Relaxed structures from a DFT study of a Si dangling bond (backed by three O) near the interface of SiO2 on Si(001) (model 4)

They can include metastable forms and reference structures, such as a clean host or a free molecule. Learned potentials proposed many of the starting structures, and made any amorphous part.

A reaction's end (H7O109Si165, net moment 1 μB), relaxed in r2SCAN:
281
Lattice="11.5491 0 0 0 11.5491 0 0.6552 -0.0234 34.7783" pbc="T T T"
Si 10.498 0.011 0.223
O 7.763 7.344 0.248
Si 6.173 11.21 0.356
O 9.929 1.501 0.52
Si 6.209 7.723 0.537
Si 1.316 0.001 0.77
Si 1.33 3.953 0.788
O 6.246 1.199 0.889
Si 10.487 4.202 0.922
Si 1.491 7.692 1.046
O 5.549 6.345 1.081
Si 10.647 7.712 1.051
O 9.704 10.756 1.388
O 5.908 3.771 1.661
Si 1.87 1.95 2.013
Si 9.825 2.265 2.004
Si 6.002 9.549 2.018
Si 5.978 2.197 2.163
Si 1.99 5.723 2.223
Si 1.943 9.693 2.152
Si 5.851 5.296 2.289
Si 9.951 5.914 2.346
Si 9.882 9.446 2.36
Si 3.913 1.879 3.326
Si 4.003 9.595 3.346
Si 7.93 1.944 3.439
Si 0.086 1.918 3.526
Si 7.879 5.721 3.476
Si 7.844 9.504 3.511
Si 3.926 5.63 3.574
Si 0.203 9.627 3.729
Si 0.218 5.751 3.757
Si 3.997 11.516 4.748
Si 3.98 7.666 4.787
Si 7.89 11.517 4.781
Si 3.924 3.702 4.879
Si 7.908 3.814 4.875
Si 7.814 7.613 4.889
Si 0.155 0.039 4.961
Si 0.143 3.774 4.98
Si 0.198 7.688 5.042
Si 5.933 11.533 6.134
Si 5.916 3.783 6.173
Si 5.877 7.65 6.207
Si 2.128 11.531 6.236
Si 2.073 3.751 6.31
Si 9.765 3.805 6.304
Si 2.15 7.676 6.302
Si 9.746 7.653 6.266
Si 9.748 11.521 6.253
Si 5.912 9.602 7.536
Si 5.933 1.877 7.56
Si 9.751 1.876 7.639
Si 2.109 5.716 7.619
Si 5.896 5.711 7.554
Si 9.768 5.738 7.63
Si 2.113 9.613 7.63
Si 9.755 9.584 7.604
Si 2.102 1.855 7.666
Si 7.818 5.732 8.938
Si 7.818 9.578 8.935
Si 4.043 1.889 8.981
Si 7.823 1.884 8.974
Si 11.693 1.862 8.982
Si 4.022 5.709 8.979
Si 11.711 5.728 8.959
Si 4.039 9.604 8.983
Si 11.696 9.575 8.956
Si 7.831 3.828 10.319
Si 11.701 3.807 10.329
Si 4.029 7.644 10.324
Si 7.826 7.649 10.306
Si 11.707 7.641 10.322
Si 4.035 11.529 10.348
Si 7.823 11.488 10.301
Si 11.672 11.49 10.332
Si 4.034 3.804 10.36
Si 2.082 3.792 11.687
Si 5.954 3.835 11.734
Si 9.758 3.832 11.678
Si 2.093 7.619 11.675
Si 5.938 7.635 11.716
Si 9.761 7.643 11.663
Si 2.07 11.491 11.652
Si 5.954 11.52 11.716
Si 9.726 11.505 11.674
Si 2.05 1.853 13.018
Si 9.705 1.902 13.018
Si 2.093 9.558 12.993
Si 5.912 9.576 13.04
Si 9.755 9.569 13.011
Si 6.018 1.907 13.07
Si 2.097 5.701 13.074
Si 5.955 5.738 13.143
Si 9.751 5.744 13.074
Si 4.036 1.799 14.282
Si 11.621 1.86 14.336
Si 11.716 9.587 14.319
Si 11.694 5.728 14.408
Si 3.98 9.51 14.392
Si 7.837 9.601 14.372
Si 4.004 5.699 14.486
Si 7.88 5.768 14.546
Si 7.896 2.001 14.551
Si 3.982 3.652 15.678
Si 11.601 3.764 15.714
Si 11.661 7.705 15.71
Si 4.064 11.453 15.678
Si 7.938 11.512 15.724
Si 11.713 11.492 15.693
Si 3.934 7.646 15.839
Si 7.798 7.757 15.822
Si 7.996 3.933 16.078
Si 2.017 3.375 16.843
Si 2.128 0.296 16.92
Si 6.013 0.046 17.012
Si 9.76 8.111 17.065
Si 9.839 11.236 17.081
O 6.782 3.996 17.215
Si 5.869 7.605 17.183
Si 1.909 7.801 17.29
O 2.041 1.847 17.449
Si 5.428 3.109 17.434
Si 9.959 3.943 17.415
O 5.938 1.577 17.543
O 9.798 9.672 17.595
H 5.9 6.262 17.816
H 0.641 8.516 17.988
O 1.989 4.388 18.103
O 6.165 10.638 18.336
O 2.222 10.93 18.253
O 9.908 0.682 18.383
O 9.775 7.174 18.404
Si 1.828 5.903 18.632
O 4.629 3.313 18.836
Si 5.668 9.191 18.895
Si 2.553 9.473 18.872
Si 9.845 2.198 18.993
Si 10.348 5.761 18.983
O 4.106 9.347 19.297
O 0.375 5.929 19.362
O 3.123 6.107 19.567
O 8.439 2.357 19.794
O 11.04 2.461 20.076
O 6.439 8.796 20.275
O 1.723 9.463 20.265
H 10.206 9.595 20.319
Si 4.582 2.816 20.383
O 9.608 5.524 20.407
O 5.434 6.394 20.711
O 0.921 0.44 20.803
O 6.038 2.262 20.761
O 3.612 1.6 20.854
Si 3.97 5.736 20.875
Si 7.568 2.417 21.149
O 4.14 4.155 21.178
Si 6.351 7.572 21.342
Si 11.707 1.747 21.368
Si 1.407 10.563 21.417
O 7.829 7.03 21.618
Si 9.31 6.413 21.735
Si 10.374 9.237 21.73
O 7.732 3.821 21.946
O 10.377 7.615 21.904
O 3.115 6.373 22.073
O 8.018 1.265 22.199
O 1.014 2.83 22.234
O 2.74 10.977 22.246
Si 3.637 0.797 22.307
O 11.777 9.868 22.296
O 10.61 1.138 22.373
O 9.105 9.847 22.549
H 4.999 0.412 22.666
O 5.673 7.997 22.747
O 9.38 5.456 23.052
Si 9.279 1.375 23.227
O 3.056 1.813 23.444
Si 8.457 4.159 23.355
Si 1.912 2.948 23.601
Si 2.843 6.009 23.61
O 2.541 4.43 23.783
O 9.307 2.872 23.854
O 1.555 6.894 24.048
Si 8.75 10.234 24.073
Si 5.39 7.558 24.276
O 7.164 10.143 24.334
O 9.181 0.231 24.354
O 4.198 6.465 24.402
O 7.353 4.461 24.498
O 1.032 2.66 24.94
O 6.751 6.949 24.937
O 9.552 9.204 25.012
O 5.037 8.88 25.143
Si 0.918 7.087 25.511
Si 7.242 5.585 25.643
Si 6.125 10.014 25.563
O 11.169 6.13 25.732
O 11.971 8.604 25.846
O 5.324 11.383 25.848
O 5.233 2.429 25.907
H 5.472 3.308 26.225
Si 10.468 9.05 26.325
O 8.652 5.699 26.402
Si 0.929 2.321 26.514
O 2.108 6.579 26.485
Si 5.513 1.127 26.806
O 11.261 1.298 26.786
O 6.135 5.139 26.759
Si 10.059 6.266 26.917
O 6.999 9.559 26.87
O 2.285 1.596 27
O 10.378 10.417 27.138
O 9.902 7.845 27.259
O 7.02 1.065 27.387
O 0.717 3.638 27.429
Si 10.651 0.266 27.866
O 2.702 10.703 27.914
Si 2.599 6.604 28.013
O 4.532 1.039 28.113
Si 5.727 5.934 28.126
O 4.134 6.129 28.137
Si 2.945 0.741 28.189
O 10.579 5.466 28.223
O 6.566 7.314 28.225
O 4.874 9.26 28.227
Si 6.448 8.932 28.256
O 9.346 0.959 28.495
O 2.467 8.129 28.509
Si 11.92 4.648 28.641
Si 7.818 1.357 28.75
Si 3.358 9.452 28.692
O 1.633 5.644 28.876
O 7.631 2.925 29.112
O 11.635 11.454 29.091
O 6.181 5.093 29.413
O 7.231 9.54 29.53
O 2.3 1.109 29.649
O 7.244 0.543 30.018
O 11.658 3.91 30.043
Si 6.735 3.771 30.146
Si 0.948 0.465 30.328
O 3.434 9.764 30.259
O 5.443 2.966 30.714
H 7.076 6.868 30.746
Si 7.303 10.642 30.726
O 11.599 1.546 31.118
Si 11.653 3.125 31.449
O 7.651 4.234 31.398
O 1.323 10.813 31.355
O 6.887 7.472 31.469
Si 2.54 9.773 31.587
O 8.673 10.588 31.603
O 6.032 10.519 31.713
O 2.009 8.291 31.993
Si 5.001 2.607 32.238
O 4.353 7.103 32.219
O 4.516 1.082 32.319
O 1.432 3.302 32.334
O 10.427 3.631 32.364
Si 5.905 7.011 32.662
O 3.586 10.233 32.726
Si 4.933 11.119 32.731
O 3.898 3.648 32.772
O 2.191 5.723 32.786
Si 2.864 7.191 32.84
Si 7.175 4.208 32.961
O 9.535 8.727 33.148
Si 9.213 10.311 33.109
O 6.303 2.858 33.18
Si 2.445 4.171 33.232
O 6.239 5.508 33.166
O 10.049 6.112 33.266
O 10.6 11.073 33.531
Si 10.003 4.514 33.663
O 6.141 8.04 33.897
O 8.435 4.173 33.95
Si 9.775 7.469 34.131
O 8.086 10.796 34.178
O 5.476 11.106 34.244
H 2.738 0.05 34.295
O 2.921 7.668 34.378

A reaction's end (H7O109Si165, net moment 1 μB), relaxed in r2SCAN:
281
Lattice="11.5491 0 0 0 11.5491 0 0.6552 -0.0234 34.7783" pbc="T T T"
Si 10.498 0.015 0.223
O 7.764 7.347 0.248
Si 6.173 11.213 0.357
O 9.928 1.504 0.519
Si 6.21 7.725 0.537
Si 1.316 0.005 0.769
Si 1.331 3.957 0.79
O 6.248 1.202 0.889
Si 10.489 4.206 0.923
Si 1.492 7.697 1.045
O 5.55 6.346 1.079
Si 10.647 7.716 1.051
O 9.703 10.76 1.387
O 5.908 3.774 1.66
Si 1.87 1.953 2.013
Si 9.824 2.268 2.003
Si 6.002 9.551 2.017
Si 5.979 2.2 2.163
Si 1.991 5.728 2.224
Si 1.943 9.696 2.151
Si 5.851 5.299 2.288
Si 9.951 5.918 2.346
Si 9.881 9.45 2.359
Si 3.913 1.881 3.326
Si 4.004 9.598 3.346
Si 7.929 1.947 3.44
Si 0.085 1.92 3.525
Si 7.878 5.724 3.477
Si 7.843 9.508 3.511
Si 3.927 5.633 3.574
Si 0.202 9.63 3.727
Si 0.217 5.755 3.757
Si 3.997 11.519 4.749
Si 3.98 7.669 4.787
Si 7.888 11.521 4.783
Si 3.923 3.705 4.878
Si 7.907 3.817 4.875
Si 7.812 7.617 4.889
Si 0.153 0.042 4.96
Si 0.141 3.776 4.977
Si 0.196 7.692 5.041
Si 5.932 11.537 6.138
Si 5.914 3.785 6.174
Si 5.876 7.653 6.208
Si 2.126 11.533 6.234
Si 2.071 3.752 6.307
Si 9.765 3.807 6.303
Si 2.148 7.679 6.3
Si 9.745 7.656 6.266
Si 9.747 11.524 6.254
Si 5.91 9.605 7.538
Si 5.931 1.882 7.565
Si 9.751 1.878 7.639
Si 2.104 5.718 7.613
Si 5.894 5.713 7.554
Si 9.767 5.74 7.628
Si 2.111 9.615 7.628
Si 9.753 9.586 7.605
Si 2.1 1.857 7.662
Si 7.817 5.733 8.936
Si 7.817 9.58 8.938
Si 4.036 1.892 8.983
Si 7.825 1.888 8.977
Si 11.694 1.863 8.982
Si 4.015 5.712 8.974
Si 11.71 5.729 8.957
Si 4.035 9.607 8.984
Si 11.695 9.577 8.956
Si 7.835 3.833 10.322
Si 11.701 3.809 10.326
Si 4.022 7.644 10.321
Si 7.827 7.648 10.305
Si 11.707 7.641 10.321
Si 4.028 11.532 10.349
Si 7.822 11.492 10.303
Si 11.672 11.492 10.332
Si 4.021 3.811 10.359
Si 2.072 3.803 11.697
Si 5.945 3.833 11.721
Si 9.766 3.84 11.681
Si 2.09 7.622 11.679
Si 5.932 7.629 11.705
Si 9.762 7.642 11.662
Si 2.066 11.493 11.659
Si 5.949 11.523 11.713
Si 9.729 11.508 11.675
Si 2.038 1.858 13.021
Si 9.702 1.908 13.017
Si 2.088 9.558 13.002
Si 5.906 9.569 13.022
Si 9.761 9.568 13.006
Si 5.998 1.913 13.065
Si 2.088 5.713 13.092
Si 5.955 5.728 13.129
Si 9.774 5.749 13.086
Si 4.02 1.797 14.288
Si 11.611 1.877 14.343
Si 7.831 9.589 14.344
Si 11.711 9.59 14.333
Si 3.986 9.5 14.386
Si 7.88 2.01 14.534
Si 4.015 5.682 14.478
Si 7.884 5.748 14.522
Si 11.699 5.772 14.46
Si 3.971 3.647 15.693
Si 11.608 3.781 15.727
Si 4.039 11.443 15.675
Si 7.89 11.511 15.673
Si 11.683 11.502 15.693
Si 3.979 7.622 15.829
Si 7.821 7.735 15.78
Si 11.699 7.754 15.793
Si 7.998 3.932 16.076
Si 2.1 0.272 16.92
Si 2.01 3.355 16.873
Si 5.989 0.036 16.998
Si 9.768 11.261 17.032
Si 9.738 8.126 17.065
O 6.784 3.984 17.213
Si 5.923 7.577 17.156
Si 2.046 7.722 17.193
Si 5.431 3.098 17.433
Si 9.963 3.981 17.417
O 5.942 1.566 17.539
O 2.033 1.821 17.457
O 9.679 9.697 17.542
H 5.949 6.236 17.795
O 1.967 4.329 18.168
O 2.183 10.893 18.247
O 9.788 0.745 18.304
O 6.139 10.623 18.318
O 9.745 7.222 18.43
Si 1.864 5.881 18.599
O 4.63 3.299 18.835
Si 5.659 9.16 18.85
Si 2.497 9.416 18.836
Si 9.838 2.229 18.979
Si 10.36 5.809 18.972
O 4.072 9.249 19.149
H 11.447 10.677 19.172
O 0.396 6.02 19.29
H 10.976 10.18 19.465
O 3.136 6.098 19.562
O 8.461 2.423 19.817
O 11.072 2.395 20.039
O 6.385 8.795 20.263
O 1.795 9.435 20.299
Si 4.588 2.804 20.383
O 9.669 5.538 20.417
O 5.45 6.369 20.714
O 6.05 2.257 20.751
O 1.011 0.445 20.865
O 3.631 1.584 20.867
Si 3.979 5.724 20.872
Si 7.571 2.435 21.157
O 4.14 4.142 21.176
Si 6.356 7.565 21.325
Si 11.731 1.735 21.364
Si 1.472 10.543 21.443
O 7.854 7.053 21.565
Si 9.322 6.417 21.741
Si 10.41 9.22 21.756
O 7.701 3.831 21.971
O 10.406 7.598 21.97
O 3.126 6.367 22.069
O 8.03 1.273 22.192
O 0.999 2.85 22.231
Si 3.658 0.794 22.327
O 11.821 9.862 22.316
O 2.81 10.94 22.274
O 10.62 1.124 22.354
O 9.131 9.848 22.555
H 5.028 0.457 22.708
O 5.7 7.979 22.744
O 9.357 5.464 23.061
Si 9.296 1.377 23.214
O 3.03 1.804 23.444
Si 8.453 4.157 23.368
Si 1.901 2.953 23.597
Si 2.852 6.006 23.607
O 9.329 2.876 23.834
O 2.544 4.429 23.781
O 1.567 6.894 24.049
Si 8.763 10.243 24.078
O 9.195 0.24 24.349
Si 5.406 7.547 24.271
O 7.177 10.15 24.334
O 4.209 6.459 24.398
O 7.37 4.438 24.535
O 1.022 2.672 24.94
O 6.763 6.935 24.937
O 9.562 9.211 25.016
O 5.053 8.873 25.134
Si 0.928 7.089 25.512
Si 6.134 10.011 25.559
Si 7.252 5.58 25.661
O 11.176 6.136 25.735
O 11.983 8.608 25.844
O 5.326 11.376 25.847
O 5.234 2.422 25.898
H 5.469 3.3 26.218
Si 10.482 9.057 26.328
O 8.66 5.709 26.421
Si 0.927 2.33 26.514
O 2.115 6.58 26.489
Si 5.513 1.123 26.802
O 11.254 1.315 26.79
O 6.143 5.141 26.775
Si 10.071 6.274 26.924
O 7.006 9.557 26.867
O 2.28 1.596 26.994
O 10.389 10.427 27.135
O 9.918 7.854 27.265
O 7.018 1.061 27.388
O 0.728 3.646 27.432
Si 10.651 0.276 27.867
O 2.701 10.706 27.913
Si 2.605 6.609 28.018
O 4.529 1.042 28.108
Si 5.733 5.94 28.137
O 4.141 6.137 28.143
Si 2.942 0.745 28.184
O 10.591 5.475 28.23
O 6.571 7.321 28.232
O 4.877 9.267 28.22
Si 6.45 8.938 28.256
O 9.342 0.96 28.498
O 2.47 8.135 28.51
Si 11.93 4.653 28.647
Si 7.814 1.36 28.75
Si 3.362 9.457 28.69
O 1.644 5.648 28.884
O 7.625 2.93 29.105
O 11.635 11.463 29.091
O 6.186 5.103 29.427
O 7.231 9.551 29.528
O 2.301 1.115 29.646
O 7.241 0.552 30.022
O 11.666 3.912 30.045
Si 6.736 3.774 30.149
Si 0.951 0.47 30.328
O 3.441 9.769 30.257
O 5.443 2.97 30.716
H 7.078 6.875 30.744
Si 7.303 10.65 30.727
O 11.603 1.549 31.121
O 7.66 4.226 31.4
O 1.327 10.815 31.351
Si 11.658 3.128 31.453
O 6.887 7.478 31.467
Si 2.544 9.775 31.584
O 8.674 10.593 31.602
O 6.033 10.523 31.715
O 2.014 8.293 31.988
Si 5.003 2.611 32.241
O 4.355 7.104 32.219
O 4.516 1.086 32.321
O 1.436 3.303 32.337
O 10.431 3.635 32.366
Si 5.908 7.014 32.66
O 3.587 10.236 32.726
Si 4.934 11.124 32.733
O 3.901 3.654 32.775
O 2.192 5.726 32.785
Si 2.866 7.194 32.839
Si 7.18 4.208 32.962
O 9.535 8.73 33.146
Si 9.213 10.315 33.108
O 6.305 2.86 33.182
Si 2.447 4.175 33.235
O 6.246 5.51 33.161
O 10.05 6.115 33.265
O 10.6 11.076 33.531
Si 10.006 4.518 33.664
O 6.143 8.042 33.896
O 8.439 4.174 33.952
Si 9.776 7.473 34.131
O 8.085 10.799 34.176
O 5.476 11.11 34.246
H 2.737 0.054 34.294
O 2.92 7.673 34.375

A reaction's end (H7O109Si165, net moment 1 μB), relaxed in r2SCAN:
281
Lattice="11.5491 0 0 0 11.5491 0 0.6552 -0.0234 34.7783" pbc="T T T"
Si 10.501 0.01 0.222
O 7.768 7.343 0.249
Si 6.176 11.209 0.357
O 9.932 1.5 0.52
Si 6.214 7.721 0.538
Si 1.32 0.001 0.77
Si 1.333 3.952 0.788
O 6.249 1.198 0.889
Si 10.491 4.202 0.923
Si 1.496 7.693 1.046
O 5.554 6.342 1.08
Si 10.651 7.712 1.052
O 9.707 10.755 1.387
O 5.912 3.77 1.661
Si 1.874 1.949 2.012
Si 9.828 2.264 2.004
Si 6.006 9.547 2.019
Si 5.982 2.196 2.163
Si 1.995 5.723 2.223
Si 1.948 9.693 2.152
Si 5.855 5.295 2.289
Si 9.955 5.914 2.346
Si 9.886 9.446 2.361
Si 3.917 1.879 3.327
Si 4.008 9.594 3.348
Si 7.933 1.944 3.44
Si 0.09 1.918 3.525
Si 7.883 5.721 3.477
Si 7.847 9.504 3.513
Si 3.93 5.63 3.574
Si 0.207 9.627 3.729
Si 0.223 5.751 3.756
Si 3.985 7.665 4.79
Si 4.002 11.516 4.751
Si 7.893 11.518 4.784
Si 3.928 3.702 4.879
Si 7.912 3.813 4.875
Si 7.817 7.613 4.891
Si 0.16 0.04 4.96
Si 0.148 3.774 4.978
Si 0.204 7.688 5.041
Si 5.937 11.534 6.139
Si 5.919 3.782 6.174
Si 5.882 7.648 6.212
Si 2.132 11.531 6.237
Si 2.077 3.751 6.31
Si 9.771 3.805 6.302
Si 2.153 7.674 6.304
Si 9.752 7.654 6.264
Si 9.754 11.522 6.253
Si 5.917 9.602 7.54
Si 5.936 1.881 7.565
Si 9.758 1.877 7.638
Si 2.111 5.715 7.621
Si 5.902 5.707 7.559
Si 9.774 5.738 7.626
Si 2.117 9.612 7.63
Si 9.761 9.584 7.602
Si 2.106 1.856 7.665
Si 7.83 5.729 8.937
Si 7.827 9.579 8.936
Si 4.043 1.893 8.985
Si 7.831 1.889 8.974
Si 11.698 1.862 8.984
Si 4.023 5.707 8.981
Si 11.713 5.725 8.962
Si 4.042 9.604 8.985
Si 11.7 9.575 8.957
Si 7.853 3.829 10.326
Si 11.704 3.805 10.334
Si 4.031 7.642 10.324
Si 7.836 7.647 10.302
Si 11.709 7.64 10.323
Si 4.037 11.531 10.348
Si 7.83 11.494 10.298
Si 11.677 11.49 10.332
Si 4.029 3.807 10.37
Si 2.072 3.799 11.706
Si 5.965 3.841 11.719
Si 9.777 3.822 11.704
Si 2.093 7.614 11.675
Si 5.947 7.638 11.705
Si 9.765 7.636 11.667
Si 2.072 11.491 11.654
Si 5.961 11.527 11.708
Si 9.732 11.507 11.673
Si 2.043 1.848 13.026
Si 2.088 9.554 12.988
Si 5.921 9.581 13.025
Si 9.752 9.572 13.002
Si 6.031 1.919 13.055
Si 9.726 1.881 13.05
Si 2.083 5.712 13.098
Si 5.968 5.74 13.125
Si 9.776 5.742 13.093
Si 4.047 1.83 14.254
Si 11.705 9.566 14.304
Si 11.64 1.836 14.382
Si 3.989 9.505 14.367
Si 7.837 9.606 14.368
Si 4.023 5.703 14.465
Si 7.888 5.76 14.531
Si 11.694 5.756 14.473
Si 7.893 1.996 14.556
Si 4.077 11.473 15.607
Si 3.994 3.671 15.67
Si 11.611 3.754 15.73
Si 7.897 11.511 15.735
Si 3.979 7.64 15.818
Si 7.817 7.749 15.797
Si 11.68 7.753 15.788
Si 11.745 11.341 15.849
Si 8.007 3.932 16.068
Si 2.227 0.343 16.945
Si 2.037 3.401 16.854
H 0.521 10.185 16.914
Si 5.96 0.039 17.014
Si 9.728 8.133 17.097
Si 9.768 11.236 17.116
O 6.799 3.98 17.21
Si 5.908 7.59 17.166
Si 2.039 7.778 17.162
Si 5.434 3.114 17.427
Si 9.961 3.952 17.414
O 5.905 1.57 17.548
O 2.112 1.882 17.477
O 9.658 9.681 17.653
H 5.926 6.241 17.785
O 2 4.401 18.123
O 6.011 10.625 18.34
O 2.474 10.992 18.269
O 9.863 0.697 18.406
O 9.713 7.179 18.422
Si 1.862 5.942 18.581
O 4.649 3.35 18.83
Si 2.512 9.459 18.801
Si 5.607 9.143 18.887
Si 9.802 2.221 18.998
Si 10.355 5.784 18.968
O 0.388 6.033 19.265
O 4.03 9.135 19.271
O 3.113 6.154 19.566
O 8.389 2.386 19.782
O 10.986 2.497 20.089
O 1.609 9.501 20.149
O 6.395 8.798 20.273
H 10.142 9.591 20.304
Si 4.56 2.839 20.37
O 9.676 5.52 20.419
O 5.433 6.378 20.713
O 0.885 0.479 20.757
O 3.586 1.615 20.807
O 6.006 2.29 20.795
Si 3.954 5.754 20.868
Si 7.543 2.442 21.153
O 4.088 4.168 21.16
Si 6.35 7.563 21.33
Si 1.363 10.585 21.336
Si 11.678 1.772 21.36
O 7.84 7.03 21.557
Si 9.32 6.42 21.726
Si 10.345 9.25 21.713
O 7.725 3.846 21.946
O 10.372 7.632 21.91
O 3.114 6.391 22.077
O 2.72 10.965 22.142
Si 3.61 0.788 22.244
O 8.008 1.287 22.194
O 0.99 2.848 22.227
O 11.754 9.896 22.244
O 10.601 1.141 22.375
O 9.088 9.86 22.548
H 4.97 0.397 22.605
O 5.699 7.976 22.751
O 9.366 5.479 23.056
Si 9.268 1.389 23.224
O 3.027 1.786 23.398
Si 8.451 4.176 23.355
Si 1.907 2.942 23.584
Si 2.846 6.002 23.608
O 9.306 2.888 23.845
O 2.552 4.419 23.768
O 1.555 6.878 24.053
Si 8.74 10.247 24.074
Si 5.395 7.549 24.279
O 7.156 10.149 24.337
O 9.164 0.246 24.352
O 4.202 6.455 24.402
O 7.349 4.462 24.503
O 1.042 2.656 24.935
O 6.75 6.948 24.957
O 9.549 9.219 25.008
O 5.033 8.876 25.136
Si 0.916 7.081 25.513
Si 6.117 10.011 25.563
Si 7.241 5.58 25.654
O 11.168 6.124 25.735
O 11.966 8.599 25.84
O 5.226 2.427 25.914
O 5.314 11.379 25.853
H 5.472 3.304 26.23
Si 10.465 9.051 26.32
O 8.652 5.688 26.412
Si 0.932 2.319 26.509
O 2.106 6.58 26.491
Si 5.508 1.124 26.81
O 11.264 1.293 26.777
O 6.136 5.131 26.77
Si 10.059 6.263 26.919
O 6.992 9.555 26.868
O 2.285 1.596 27.004
O 10.38 10.414 27.141
O 9.895 7.844 27.25
O 7.016 1.059 27.387
O 0.712 3.636 27.423
Si 10.652 0.267 27.862
O 2.699 10.7 27.918
Si 2.598 6.602 28.018
O 4.53 1.035 28.12
Si 5.726 5.931 28.133
O 4.134 6.131 28.14
Si 2.943 0.739 28.193
O 10.582 5.47 28.228
O 6.567 7.312 28.228
O 4.869 9.252 28.225
Si 6.444 8.929 28.256
O 9.347 0.965 28.486
O 2.462 8.126 28.518
Si 11.92 4.644 28.64
Si 7.818 1.357 28.746
Si 3.355 9.449 28.694
O 1.637 5.635 28.878
O 7.627 2.925 29.107
O 11.633 11.459 29.09
O 6.179 5.093 29.422
O 7.227 9.541 29.528
O 2.299 1.108 29.653
O 7.25 0.543 30.017
O 11.657 3.901 30.038
Si 6.735 3.768 30.147
Si 0.946 0.463 30.33
O 3.436 9.764 30.26
O 5.445 2.961 30.717
H 7.083 6.87 30.747
Si 7.304 10.642 30.725
O 11.6 1.542 31.125
Si 11.655 3.123 31.449
O 7.656 4.227 31.398
O 1.322 10.808 31.354
O 6.89 7.474 31.469
Si 2.541 9.771 31.588
O 8.674 10.584 31.602
O 6.033 10.521 31.713
O 2.013 8.289 31.993
Si 5.003 2.606 32.241
O 4.357 7.104 32.219
O 4.516 1.082 32.325
O 1.436 3.304 32.33
O 10.431 3.632 32.364
Si 5.909 7.011 32.661
O 3.587 10.233 32.727
Si 4.934 11.119 32.733
O 3.901 3.649 32.774
O 2.195 5.723 32.787
Si 2.868 7.191 32.841
Si 7.179 4.206 32.961
O 9.538 8.726 33.147
Si 9.215 10.31 33.108
O 6.306 2.858 33.182
Si 2.447 4.171 33.231
O 6.245 5.508 33.162
O 10.054 6.112 33.266
O 10.601 11.072 33.531
Si 10.007 4.514 33.663
O 8.44 4.173 33.95
O 6.146 8.039 33.898
Si 9.78 7.469 34.132
O 8.088 10.794 34.177
O 5.478 11.103 34.246
H 2.741 0.051 34.295
O 2.925 7.67 34.378
